Relaxed structures from a DFT study of N on O's site in amorphous Ga-Zn oxide (Ga:Zn = 5:1)

They can include metastable forms and reference structures, such as a clean host or a free molecule. Learned potentials proposed many of the starting structures, and made any amorphous part.

A periodic cell (Ga60NO101Zn12, charge +1), relaxed in r2SCAN:
174
Lattice="12.78 0 0 0 12.78 0 0 0 12.78" pbc="T T T"
Zn 9.139 4.053 0.174
O 7.172 5.217 0.326
O 12.245 5.46 0.283
Ga 10.049 8.68 0.321
Ga 1.155 6.182 0.389
O 1.93 4.512 0.477
Ga 7.265 9.277 0.607
O 10.832 10.373 0.635
O 4.929 2.134 0.71
O 8.201 2.412 0.714
O 10.958 2.805 0.807
Ga 0.182 3.503 0.863
O 8.451 7.873 0.861
O 2.243 12.578 0.869
O 0.741 9.55 0.954
Ga 0.521 0.183 1.306
Zn 4.559 4.13 1.4
Ga 8.08 12.347 1.369
Zn 3.928 0.611 1.529
O 9.695 5.348 1.49
Ga 8.117 6.227 1.544
Ga 6.56 2.196 1.569
Ga 4.626 7.526 1.615
O 7.902 10.575 1.82
O 11.084 8.162 1.894
O 0.704 1.956 1.964
O 9.577 0.338 2.107
Ga 9.658 2.229 2.135
O 1.377 6.825 2.101
O 6.188 8.376 2.057
Zn 11.241 6.236 2.152
O 6.791 0.524 2.281
O 4.355 5.875 2.275
Ga 1.567 8.671 2.295
Ga 11.774 9.969 2.271
O 3.404 8.745 2.374
O 12.289 11.947 2.473
O 12.758 4.546 2.578
O 5.902 3.459 2.743
O 4.513 12.021 2.854
O 3.585 1.989 3.13
O 7.261 6.136 3.166
O 8.593 3.308 3.333
Ga 10.844 12.64 3.447
Ga 1.81 1.744 3.507
Ga 1.391 5.533 3.464
O 0.363 9.304 3.508
Ga 8.572 10.278 3.505
O 10.373 10.641 3.532
O 10.932 1.918 3.584
Ga 12.106 3.285 3.775
Ga 6.751 7.868 3.815
Ga 7.017 4.441 3.866
Ga 5.951 12.663 3.885
O 8.528 8.493 4.029
O 2.743 4.475 4.113
O 1.679 0.075 4.189
Zn 4.263 5.746 4.22
O 10.656 5.946 4.189
Ga 3.833 8.89 4.202
Ga 3.228 11.959 4.177
Ga 4.721 2.697 4.399
O 7.442 11.54 4.378
O 5.558 9.272 4.58
O 0.84 2.789 4.677
O 2.737 10.246 4.737
O 6.246 1.588 4.764
O 3.245 7.26 4.849
N 10.971 4.627 4.853
Ga 9.367 3.608 4.985
O 5.373 4.365 5.037
Ga 9.859 7.525 5.011
O 0.832 6.022 5.13
Ga 0.993 9.817 5.149
O 10.374 12.519 5.276
O 4.495 12.535 5.405
O 7.988 4.727 5.491
O 6.254 7.135 5.499
Zn 10.746 10.586 5.619
O 11.157 8.631 5.675
Ga 2.101 3.819 5.788
O 12.691 11.04 5.91
O 3.506 2.493 6.016
O 9.028 2.189 6.096
Ga 12.344 5.141 6.056
Ga 7.532 11.332 6.199
Ga 7.212 1.634 6.371
O 1.158 8.423 6.362
O 8.926 10.177 6.438
Ga 7.414 6.134 6.517
Ga 5.645 8.754 6.46
Ga 10.36 0.99 6.58
Ga 2.55 7.095 6.642
O 8.933 7.222 6.602
Ga 3.726 0.771 6.73
O 12.204 1.311 6.882
Ga 0.379 12.478 6.931
O 0.59 3.947 6.982
Zn 5.086 4.312 7.039
Ga 12.274 8.093 7.045
O 6.064 10.523 6.964
O 3.003 5.111 7.071
O 7.257 0.017 7.224
O 3.993 8.301 7.175
O 11.779 6.336 7.301
O 2.139 12.721 7.346
O 6.286 2.743 7.414
Ga 8.558 8.794 7.605
O 6.28 5.684 7.884
O 6.814 8.292 7.969
Ga 12.673 2.631 8.195
O 4.498 0.263 8.35
O 9.834 0.859 8.337
Ga 5.786 11.651 8.434
O 11.069 3.662 8.452
O 12.224 11.764 8.458
O 2.034 7.438 8.634
Ga 2.835 4.087 8.748
O 11.997 8.75 8.728
Ga 11.099 5.455 8.757
Ga 3.322 9.01 8.765
O 1.905 10.259 8.767
O 1.648 2.658 8.922
Ga 2.92 11.94 8.961
O 4.609 3.852 9.061
Ga 5.95 7.079 9.058
Ga 6.273 3.006 9.225
O 9.601 6.442 9.182
O 9.192 9.411 9.184
Ga 0.148 10.253 9.215
O 4.328 10.641 9.232
Zn 9.571 2.634 9.25
Ga 11.079 0.103 9.429
O 8.001 3.782 9.447
O 12.327 1.44 9.801
O 4.555 7.993 9.892
Zn 10.477 8.187 9.87
O 7.015 11.429 9.923
Ga 1.269 6.564 10.013
O 12.294 5.919 10.115
Ga 8.415 5.409 10.162
O 2.308 5.067 10.253
O 2.021 12.672 10.407
O 6.837 6.353 10.545
Ga 8.668 10.649 10.45
Ga 1.379 1.662 10.566
O 6.404 1.874 10.644
O 10.31 11.65 10.615
O 9.857 1.747 11.006
O 0.002 10.243 11.086
O 2.95 2.358 11.331
O 9.762 4.891 11.349
Ga 4.544 8.908 11.513
Zn 8.039 1.491 11.598
Zn 4.727 1.661 11.565
Ga 6.185 11.672 11.598
Ga 2.915 4.111 11.727
Ga 11.202 5.979 11.676
O 1.377 7.368 11.748
O 10.85 7.77 11.694
O 2.951 9.809 11.716
O 0.266 2.691 11.926
O 4.658 12.519 11.943
Ga 11.405 1.83 11.969
Ga 1.238 9.238 12.036
O 8.62 9.695 11.996
Ga 11.484 11.29 12.018
Zn 2.853 11.824 11.984
Ga 5.848 5.877 12.065
O 4.593 4.588 12.234
O 5.897 9.924 12.257
O 7.676 12.485 12.373
O 12.15 0.149 12.538
O 4.804 7.384 12.564

A periodic cell (Ga60NO101Zn12, charge +1), relaxed in HSE06:
174
Lattice="12.78 0 0 0 12.78 0 0 0 12.78" pbc="T T T"
Zn 9.132 4.067 0.191
O 7.152 5.234 0.333
O 12.216 5.478 0.285
Ga 10.045 8.685 0.314
Ga 1.126 6.182 0.388
O 1.896 4.515 0.453
Ga 7.268 9.288 0.613
O 10.848 10.366 0.621
O 4.941 2.132 0.716
O 8.197 2.417 0.723
O 10.95 2.8 0.812
Ga 0.178 3.489 0.858
O 8.444 7.881 0.853
O 2.242 12.576 0.863
O 0.752 9.535 0.956
Ga 0.524 0.175 1.305
Zn 4.591 4.139 1.398
Ga 8.078 12.348 1.377
Zn 3.918 0.619 1.538
O 9.661 5.352 1.517
Ga 8.094 6.243 1.545
Ga 6.564 2.188 1.583
Ga 4.634 7.525 1.624
O 7.907 10.579 1.826
O 0.711 1.947 1.947
O 11.075 8.17 1.885
O 9.572 0.34 2.112
Ga 9.652 2.227 2.141
Zn 11.214 6.242 2.143
O 1.369 6.813 2.097
O 6.19 8.379 2.067
O 6.798 0.522 2.296
O 4.36 5.878 2.278
Ga 1.56 8.655 2.3
Ga 11.772 9.967 2.266
O 3.396 8.716 2.393
O 12.281 11.945 2.465
O 12.745 4.526 2.562
O 5.91 3.453 2.749
O 4.515 12.028 2.855
O 3.58 1.999 3.137
O 7.245 6.142 3.168
O 8.586 3.304 3.341
Ga 10.844 12.641 3.441
Ga 1.804 1.748 3.496
Ga 1.36 5.515 3.452
O 0.362 9.303 3.505
Ga 8.575 10.276 3.507
O 10.372 10.642 3.529
O 10.931 1.92 3.575
Ga 12.09 3.292 3.776
Ga 6.753 7.874 3.824
Ga 7.012 4.448 3.867
Ga 5.949 12.655 3.89
O 8.532 8.493 4.035
O 2.716 4.479 4.117
O 1.685 0.073 4.153
Zn 4.236 5.733 4.216
O 10.638 5.935 4.201
Ga 3.826 8.879 4.215
Ga 3.224 11.952 4.166
Ga 4.721 2.688 4.407
O 7.436 11.527 4.383
O 5.547 9.263 4.588
O 0.83 2.79 4.658
O 2.729 10.24 4.721
O 6.235 1.575 4.776
N 10.954 4.644 4.847
O 3.263 7.257 4.887
Ga 9.357 3.616 4.986
O 5.363 4.359 5.034
Ga 9.859 7.523 5.021
O 0.785 6.034 5.088
Ga 0.993 9.802 5.149
O 10.389 12.522 5.269
O 4.48 12.529 5.396
O 7.98 4.733 5.489
O 6.274 7.153 5.508
Zn 10.756 10.584 5.611
O 11.159 8.621 5.681
Ga 2.096 3.81 5.784
O 12.703 11.029 5.916
O 3.499 2.486 6.014
Ga 12.342 5.139 6.044
O 9.035 2.187 6.086
Ga 7.539 11.33 6.2
Ga 7.22 1.631 6.369
O 1.164 8.41 6.364
O 8.931 10.18 6.441
Ga 7.418 6.141 6.52
Ga 5.65 8.757 6.465
Ga 10.367 0.99 6.571
O 8.935 7.226 6.61
Ga 3.719 0.761 6.72
Ga 2.574 7.106 6.674
O 12.208 1.298 6.882
Ga 0.379 12.466 6.939
O 0.582 3.933 6.954
Zn 5.1 4.309 7.04
Ga 12.281 8.082 7.042
O 6.081 10.52 6.974
O 2.982 5.116 7.075
O 7.267 0.016 7.215
O 4.006 8.312 7.195
O 11.796 6.326 7.302
O 2.137 12.719 7.345
O 6.312 2.747 7.414
Ga 8.557 8.802 7.604
O 6.279 5.7 7.881
O 6.821 8.294 7.971
Ga 12.677 2.624 8.186
O 4.5 0.253 8.33
O 9.85 0.86 8.328
Ga 5.789 11.649 8.436
O 11.087 3.662 8.459
O 12.23 11.753 8.461
Ga 2.84 4.092 8.746
O 2.051 7.447 8.652
O 12.006 8.751 8.719
Ga 11.118 5.451 8.757
Ga 3.336 9.023 8.779
O 1.915 10.262 8.776
O 1.641 2.678 8.921
O 4.612 3.842 9.036
Ga 2.924 11.946 8.957
Ga 5.961 7.089 9.061
Ga 6.284 3.01 9.221
O 9.619 6.426 9.187
O 9.188 9.407 9.186
Ga 0.159 10.246 9.216
O 4.33 10.652 9.232
Zn 9.588 2.634 9.254
Ga 11.089 0.1 9.419
O 8.011 3.783 9.444
O 12.339 1.431 9.782
O 4.575 8.009 9.902
Zn 10.483 8.182 9.854
O 7.019 11.43 9.927
Ga 1.28 6.567 10.02
O 12.303 5.926 10.117
O 2.32 5.074 10.249
Ga 8.421 5.406 10.159
Ga 8.673 10.647 10.448
O 2.036 12.687 10.399
O 6.837 6.34 10.54
Ga 1.377 1.67 10.557
O 6.405 1.896 10.646
O 10.317 11.65 10.607
O 9.861 1.745 11.009
O 0.014 10.24 11.085
O 2.947 2.372 11.32
O 9.75 4.904 11.363
Ga 4.55 8.91 11.526
Zn 8.037 1.492 11.606
Zn 4.728 1.664 11.57
Ga 6.191 11.672 11.601
Ga 2.907 4.117 11.728
Ga 11.194 5.987 11.665
O 10.831 7.771 11.685
O 2.955 9.803 11.718
O 1.371 7.367 11.753
O 0.25 2.678 11.924
O 4.667 12.521 11.929
Ga 11.394 1.819 11.987
Ga 1.244 9.236 12.04
O 8.619 9.712 12.001
Ga 11.49 11.287 12.008
Zn 2.864 11.83 11.978
Ga 5.842 5.884 12.059
O 4.578 4.606 12.238
O 5.902 9.927 12.261
O 7.666 12.493 12.388
O 12.145 0.142 12.541
O 4.815 7.392 12.575

A periodic cell (Ga60NO101Zn12, net moment 1 μB), relaxed in r2SCAN:
174
Lattice="12.78 0 0 0 12.78 0 0 0 12.78" pbc="T T T"
O 12.092 0.091 0.029
Zn 9.457 3.875 0.175
O 12.106 5.399 0.254
Ga 0.989 6.151 0.329
Ga 9.959 8.695 0.272
O 6.801 5.207 0.443
O 1.794 4.494 0.514
Ga 7.185 9.249 0.647
O 10.767 10.387 0.628
O 4.978 2.196 0.719
O 8.246 2.396 0.806
O 8.367 7.806 0.816
O 10.973 2.699 0.895
Ga 0.078 3.435 0.933
O 0.681 9.513 0.919
O 2.262 12.565 0.934
Zn 4.892 4.28 1.266
Ga 8.047 12.344 1.358
Ga 0.557 0.149 1.47
Zn 4.045 0.528 1.499
O 9.577 5.268 1.542
Ga 7.996 6.145 1.456
Ga 4.567 7.523 1.546
Ga 6.594 2.191 1.601
O 11.006 8.198 1.796
O 7.803 10.586 1.836
O 1.305 6.776 2.032
O 0.793 1.929 2.142
O 6.112 8.381 2.056
O 9.523 0.238 2.206
Ga 9.694 2.117 2.247
O 4.33 5.886 2.215
O 3.353 8.825 2.168
Ga 11.723 9.945 2.249
O 6.715 0.49 2.263
Zn 10.903 6.376 2.298
Ga 1.518 8.613 2.253
O 12.388 11.849 2.627
O 12.666 4.365 2.657
O 6.014 3.48 2.767
O 4.516 11.942 2.929
O 3.792 1.786 3.225
Ga 1.412 5.357 3.226
O 7.301 6.183 3.173
O 8.71 3.27 3.44
O 0.302 9.19 3.485
Ga 8.557 10.403 3.506
O 10.361 10.604 3.507
Ga 10.853 12.482 3.539
O 11.044 1.662 3.582
Ga 2.04 1.959 3.582
O 2.79 4.314 3.845
Ga 6.753 7.907 3.8
Ga 12.238 2.991 3.905
Ga 7.119 4.494 3.895
Ga 5.959 12.688 3.928
Ga 3.883 9.073 3.959
O 8.456 8.665 4.094
Zn 4.229 5.751 4.179
O 10.799 6.621 4.287
Ga 3.281 12.027 4.281
O 1.753 0.269 4.445
Ga 4.857 2.76 4.402
O 7.483 11.641 4.439
O 3.273 7.429 4.546
O 5.571 9.358 4.527
O 2.687 10.306 4.612
O 6.342 1.604 4.781
O 0.997 2.759 4.885
O 5.479 4.459 4.978
O 0.916 5.703 4.986
Ga 9.395 3.564 5.119
Ga 9.887 8.002 5.111
Ga 0.943 9.81 5.079
N 11.196 3.999 5.186
Ga 11.933 5.706 5.4
O 10.415 12.445 5.415
O 8.104 4.804 5.523
O 6.275 7.221 5.503
O 4.57 12.585 5.476
Ga 2.131 4.157 5.711
O 0.126 11.206 5.864
O 3.652 2.633 5.983
O 11.245 8.904 5.995
Ga 0.832 0.09 6.108
O 9.022 2.136 6.189
O 1.181 8.345 6.22
Ga 7.584 11.395 6.253
Ga 7.222 1.63 6.428
Ga 2.717 7.231 6.354
Ga 5.633 8.839 6.404
Zn 10.966 10.823 6.426
O 3.303 5.48 6.475
Ga 7.453 6.218 6.507
Ga 10.434 1.006 6.618
O 8.938 7.375 6.621
O 8.961 10.265 6.597
Ga 3.9 0.956 6.777
O 12.314 1.343 6.786
Zn 4.977 4.402 6.984
O 6.084 10.575 6.954
O 11.903 6.282 7.148
O 3.957 8.454 7.084
Ga 12.421 8.059 7.164
O 7.258 0.04 7.327
O 2.249 0.145 7.278
O 6.221 2.765 7.374
O 1.307 4.036 7.406
Ga 8.495 8.863 7.685
Ga 0.055 2.728 7.943
O 6.302 5.696 7.862
O 6.754 8.349 7.976
O 11.721 11.384 8.301
O 4.535 0.32 8.415
O 9.918 0.907 8.378
O 11.217 3.579 8.398
Ga 5.761 11.658 8.45
Ga 11.196 5.401 8.602
O 1.828 10.345 8.625
O 2.019 7.506 8.661
Ga 3.238 9.035 8.719
Ga 2.577 3.748 8.847
O 4.4 3.773 8.88
O 12.136 8.598 8.867
Ga 2.87 11.994 8.886
Ga 5.928 7.093 9.02
O 1.404 2.313 9.126
O 9.656 6.323 9.08
Ga 6.177 3.015 9.171
Ga 0.099 10.271 9.173
O 4.254 10.665 9.182
Zn 9.627 2.628 9.299
O 9.152 9.361 9.293
O 7.983 3.737 9.377
Ga 11.008 12.654 9.392
O 4.539 8.018 9.835
Zn 10.486 8.108 9.803
O 12.26 5.902 10.05
Ga 1.266 6.535 9.965
O 6.949 11.404 9.968
Ga 8.406 5.364 10.079
O 2.148 4.932 10.248
O 12.171 0.946 10.283
O 2.048 12.565 10.448
O 6.829 6.332 10.498
Ga 8.605 10.63 10.523
O 6.319 1.955 10.645
Ga 1.254 1.456 10.758
O 10.161 11.687 10.756
O 12.753 10.308 11.058
O 9.758 2.06 11.178
O 2.877 2.308 11.347
O 9.627 5.004 11.419
Ga 4.496 8.929 11.456
Zn 7.952 1.586 11.634
Zn 4.673 1.693 11.606
Ga 11.154 5.997 11.61
O 1.292 7.338 11.714
O 10.805 7.79 11.657
O 2.88 9.783 11.656
Ga 6.139 11.687 11.651
Ga 2.774 4.056 11.785
Ga 11.398 1.656 11.943
Ga 5.731 5.904 11.941
O 0.241 2.589 12.031
Ga 1.161 9.214 11.993
Zn 2.841 11.763 12.041
O 4.478 4.603 12.089
O 8.518 9.693 12.063
Ga 11.473 11.314 12.053
O 4.635 12.545 12.113
O 5.822 9.934 12.273
O 7.632 12.542 12.37
O 4.746 7.408 12.495

A periodic cell (Ga60NO101Zn12, net moment 1 μB), relaxed in HSE06:
174
Lattice="12.78 0 0 0 12.78 0 0 0 12.78" pbc="T T T"
O 12.08 0.085 0.032
Zn 9.466 3.894 0.202
O 12.118 5.368 0.219
Ga 0.982 6.143 0.33
Ga 9.96 8.699 0.266
O 6.796 5.227 0.442
O 1.793 4.494 0.498
O 10.784 10.379 0.61
O 4.988 2.197 0.724
Ga 7.186 9.261 0.651
O 8.242 2.402 0.805
O 8.365 7.824 0.824
O 10.968 2.7 0.892
Ga 0.073 3.441 0.916
O 0.69 9.503 0.916
O 2.255 12.578 0.93
Zn 4.899 4.285 1.265
Ga 8.043 12.35 1.361
Ga 0.55 0.153 1.463
Zn 4.033 0.545 1.507
O 9.565 5.301 1.546
Ga 7.98 6.165 1.456
Ga 4.575 7.527 1.545
Ga 6.598 2.193 1.61
O 11.005 8.215 1.791
O 7.801 10.595 1.839
O 1.298 6.767 2.029
O 6.113 8.387 2.062
O 9.517 0.242 2.204
O 0.783 1.921 2.155
Ga 9.69 2.113 2.241
O 4.338 5.894 2.209
Ga 1.512 8.603 2.248
O 3.347 8.807 2.178
Ga 11.723 9.955 2.243
O 6.723 0.496 2.273
Zn 10.845 6.424 2.347
O 12.672 4.352 2.64
O 12.383 11.854 2.62
O 6.018 3.482 2.769
O 4.514 11.965 2.936
O 3.782 1.807 3.228
Ga 1.394 5.35 3.223
O 7.293 6.192 3.173
O 8.706 3.272 3.427
O 0.31 9.201 3.479
Ga 8.556 10.407 3.503
O 10.354 10.616 3.49
Ga 10.851 12.485 3.532
O 11.037 1.662 3.576
Ga 2.033 1.942 3.591
Ga 6.755 7.917 3.805
Ga 12.245 2.978 3.876
O 2.78 4.335 3.853
Ga 7.11 4.503 3.891
Ga 5.962 12.69 3.93
Ga 3.877 9.064 3.962
O 8.454 8.676 4.105
Zn 4.218 5.744 4.167
O 10.776 6.638 4.316
Ga 3.286 12.02 4.29
Ga 4.855 2.755 4.415
O 7.477 11.633 4.442
O 1.764 0.264 4.465
O 5.56 9.35 4.534
O 3.279 7.427 4.556
O 2.689 10.302 4.608
O 6.336 1.599 4.788
O 0.994 2.766 4.871
O 5.474 4.456 4.974
O 0.891 5.695 4.976
Ga 9.381 3.554 5.103
N 11.186 3.996 5.149
Ga 9.871 8.015 5.141
Ga 0.948 9.802 5.078
Ga 11.916 5.703 5.397
O 10.437 12.444 5.411
O 8.103 4.806 5.511
O 6.287 7.233 5.506
O 4.572 12.581 5.477
Ga 2.12 4.168 5.703
O 0.144 11.195 5.875
O 3.66 2.621 5.986
O 11.24 8.905 6.005
Ga 0.838 0.077 6.122
O 9.028 2.127 6.174
O 1.178 8.335 6.22
Ga 7.582 11.389 6.253
Ga 7.227 1.626 6.429
Ga 2.723 7.234 6.354
Ga 5.627 8.838 6.408
Zn 10.974 10.825 6.434
O 3.285 5.482 6.482
Ga 7.449 6.213 6.503
Ga 10.444 1.006 6.608
O 8.924 7.378 6.639
O 8.954 10.261 6.606
Ga 3.9 0.945 6.777
O 12.325 1.34 6.782
Zn 4.971 4.399 6.984
O 6.091 10.568 6.961
O 11.895 6.279 7.142
O 3.953 8.455 7.088
Ga 12.417 8.054 7.16
O 7.266 0.037 7.317
O 2.253 0.142 7.287
O 6.242 2.769 7.375
O 1.315 4.016 7.398
Ga 8.478 8.868 7.695
Ga 0.06 2.724 7.937
O 6.295 5.706 7.854
O 6.743 8.35 7.979
O 11.729 11.385 8.306
O 4.54 0.303 8.405
O 9.938 0.91 8.365
O 11.231 3.582 8.395
Ga 5.76 11.645 8.455
Ga 11.208 5.399 8.603
O 1.832 10.346 8.637
O 2.019 7.519 8.684
Ga 3.238 9.035 8.723
Ga 2.577 3.744 8.845
O 4.398 3.757 8.869
O 12.13 8.604 8.855
Ga 2.875 11.99 8.89
Ga 5.931 7.092 9.023
O 1.393 2.324 9.133
O 9.669 6.306 9.092
Ga 6.184 3.016 9.167
Ga 0.103 10.267 9.172
O 4.254 10.659 9.182
Zn 9.638 2.628 9.297
O 9.138 9.347 9.302
O 7.988 3.739 9.374
Ga 11.011 12.655 9.39
O 4.548 8.021 9.839
Zn 10.487 8.102 9.799
O 12.266 5.909 10.045
Ga 1.273 6.535 9.976
O 6.952 11.401 9.972
Ga 8.411 5.356 10.083
O 2.156 4.934 10.24
O 12.18 0.924 10.293
O 2.065 12.573 10.448
O 6.826 6.317 10.491
Ga 8.607 10.625 10.524
O 6.322 1.972 10.645
O 10.167 11.675 10.743
Ga 1.261 1.455 10.755
O 12.762 10.302 11.055
O 9.768 2.034 11.165
O 2.883 2.318 11.334
O 9.628 4.994 11.423
Ga 4.501 8.932 11.456
Zn 7.957 1.588 11.637
Zn 4.679 1.694 11.611
Ga 11.152 5.989 11.6
O 1.288 7.335 11.722
O 10.787 7.774 11.657
O 2.887 9.779 11.666
Ga 6.146 11.687 11.653
Ga 2.779 4.06 11.777
Ga 11.399 1.646 11.94
Ga 5.728 5.911 11.937
O 0.245 2.563 12.041
Ga 1.169 9.211 11.993
Ga 11.479 11.313 12.04
Zn 2.853 11.767 12.044
O 4.474 4.617 12.091
O 8.52 9.702 12.069
O 4.645 12.545 12.104
O 5.83 9.935 12.267
O 7.629 12.544 12.377
O 4.759 7.417 12.497

A periodic cell (Ga60NO101Zn12, charge -1), relaxed in r2SCAN:
174
Lattice="12.78 0 0 0 12.78 0 0 0 12.78" pbc="T T T"
O 12.102 0.075 0.027
Zn 9.48 3.878 0.186
O 12.051 5.481 0.32
Ga 9.946 8.711 0.269
O 6.788 5.206 0.435
Ga 0.962 6.138 0.353
O 1.76 4.48 0.51
Ga 7.18 9.26 0.649
O 10.773 10.396 0.609
O 4.978 2.187 0.717
O 8.25 2.403 0.808
O 8.347 7.804 0.79
O 10.983 2.691 0.889
O 0.677 9.486 0.917
O 2.294 12.478 0.928
Ga 0.113 3.337 0.993
Zn 4.902 4.282 1.266
Ga 0.588 0.093 1.443
Ga 8.063 12.355 1.363
Zn 4.037 0.524 1.499
O 9.557 5.271 1.55
Ga 7.982 6.146 1.451
Ga 4.571 7.526 1.54
Ga 6.6 2.189 1.599
O 10.966 8.216 1.807
O 7.813 10.593 1.838
O 0.896 1.862 2.045
O 1.302 6.758 2.054
O 6.11 8.392 2.058
O 9.53 0.256 2.218
O 4.343 5.891 2.206
O 3.349 8.822 2.158
Ga 11.717 9.946 2.243
O 6.718 0.488 2.262
Ga 9.724 2.137 2.274
Zn 10.901 6.376 2.298
Ga 1.514 8.594 2.258
O 12.403 11.825 2.615
O 12.684 4.279 2.688
O 6.023 3.481 2.761
O 4.52 11.944 2.932
O 3.781 1.788 3.225
O 7.291 6.18 3.17
Ga 1.37 5.336 3.253
O 11.128 1.66 3.531
O 8.736 3.276 3.462
O 0.301 9.185 3.483
Ga 8.563 10.412 3.512
O 10.364 10.623 3.505
Ga 10.881 12.498 3.535
Ga 2.015 1.932 3.557
Ga 6.759 7.907 3.799
O 2.798 4.345 3.853
Ga 7.148 4.475 3.896
Ga 3.888 9.076 3.947
Ga 5.96 12.696 3.929
Ga 12.174 3.047 4.104
O 8.459 8.672 4.093
Zn 4.233 5.755 4.17
O 10.811 6.612 4.285
Ga 3.285 12.024 4.286
O 1.748 0.246 4.434
Ga 4.843 2.771 4.396
O 7.484 11.649 4.441
O 3.276 7.436 4.536
O 5.573 9.364 4.523
O 2.69 10.301 4.608
O 6.323 1.607 4.777
O 1.042 2.736 4.886
O 5.489 4.461 4.969
O 0.867 5.676 5.005
Ga 9.47 3.623 5.141
Ga 9.907 7.987 5.088
Ga 0.944 9.803 5.076
Ga 11.852 5.581 5.422
O 10.452 12.48 5.406
N 11.24 3.852 5.491
O 8.109 4.813 5.522
O 6.275 7.228 5.501
O 4.576 12.577 5.479
Ga 2.119 4.175 5.703
O 0.14 11.199 5.869
O 3.675 2.643 5.996
O 11.238 8.924 5.98
Ga 0.843 0.085 6.111
O 8.989 2.131 6.14
O 1.185 8.345 6.226
Ga 2.719 7.236 6.341
Ga 7.583 11.41 6.256
Ga 7.224 1.644 6.417
Ga 5.633 8.843 6.401
Zn 10.97 10.849 6.415
O 3.309 5.492 6.465
Ga 7.458 6.221 6.499
Ga 10.456 1.088 6.575
O 8.94 7.388 6.607
O 8.966 10.294 6.605
Ga 3.917 0.963 6.775
O 12.345 1.305 6.822
Zn 4.971 4.395 6.975
O 6.088 10.575 6.953
Ga 12.4 8.044 7.13
O 3.956 8.458 7.081
O 11.88 6.284 7.152
O 7.231 0.05 7.329
O 2.276 0.131 7.261
O 6.22 2.768 7.377
O 1.32 4.063 7.407
Ga 8.502 8.872 7.668
Ga 0.031 2.778 7.882
O 6.301 5.698 7.852
O 6.761 8.35 7.967
O 9.933 0.936 8.345
O 11.72 11.377 8.293
O 4.542 0.331 8.42
Ga 5.769 11.672 8.444
O 11.255 3.583 8.557
Ga 11.205 5.406 8.617
O 1.833 10.35 8.617
O 2.03 7.519 8.694
Ga 3.24 9.038 8.72
O 12.133 8.6 8.838
Ga 2.568 3.735 8.851
O 4.394 3.777 8.884
Ga 2.876 11.997 8.874
Ga 5.939 7.093 9.011
O 1.376 2.313 9.094
O 9.651 6.323 9.081
Ga 6.176 3.021 9.171
Ga 0.103 10.263 9.156
O 4.261 10.67 9.174
Zn 9.64 2.633 9.313
O 9.143 9.351 9.289
O 7.982 3.736 9.39
Ga 11.008 12.667 9.357
O 4.558 8.026 9.828
Zn 10.495 8.104 9.78
Ga 1.267 6.538 9.983
O 6.957 11.408 9.964
Ga 8.411 5.364 10.085
O 12.253 5.946 10.073
O 2.135 4.926 10.248
O 12.169 0.906 10.304
O 2.055 12.572 10.432
O 6.824 6.326 10.494
Ga 8.612 10.63 10.511
Ga 1.237 1.461 10.727
O 6.315 1.967 10.651
O 10.164 11.687 10.729
O 12.762 10.296 11.046
O 9.758 2.048 11.185
O 2.869 2.311 11.324
O 9.626 5.018 11.433
Ga 4.505 8.932 11.448
Zn 7.949 1.604 11.646
Zn 4.663 1.697 11.601
Ga 11.145 6.029 11.631
O 10.784 7.82 11.645
O 2.881 9.771 11.632
Ga 6.153 11.695 11.647
O 1.308 7.325 11.738
Ga 2.751 4.052 11.787
Ga 11.401 1.648 11.946
Ga 5.718 5.9 11.931
O 0.239 2.587 12.027
Ga 1.165 9.202 11.992
Ga 11.478 11.314 12.024
Zn 2.856 11.752 12.007
O 4.454 4.608 12.096
O 8.509 9.717 12.066
O 4.642 12.548 12.084
O 5.818 9.945 12.274
O 7.637 12.553 12.376
O 4.755 7.415 12.489
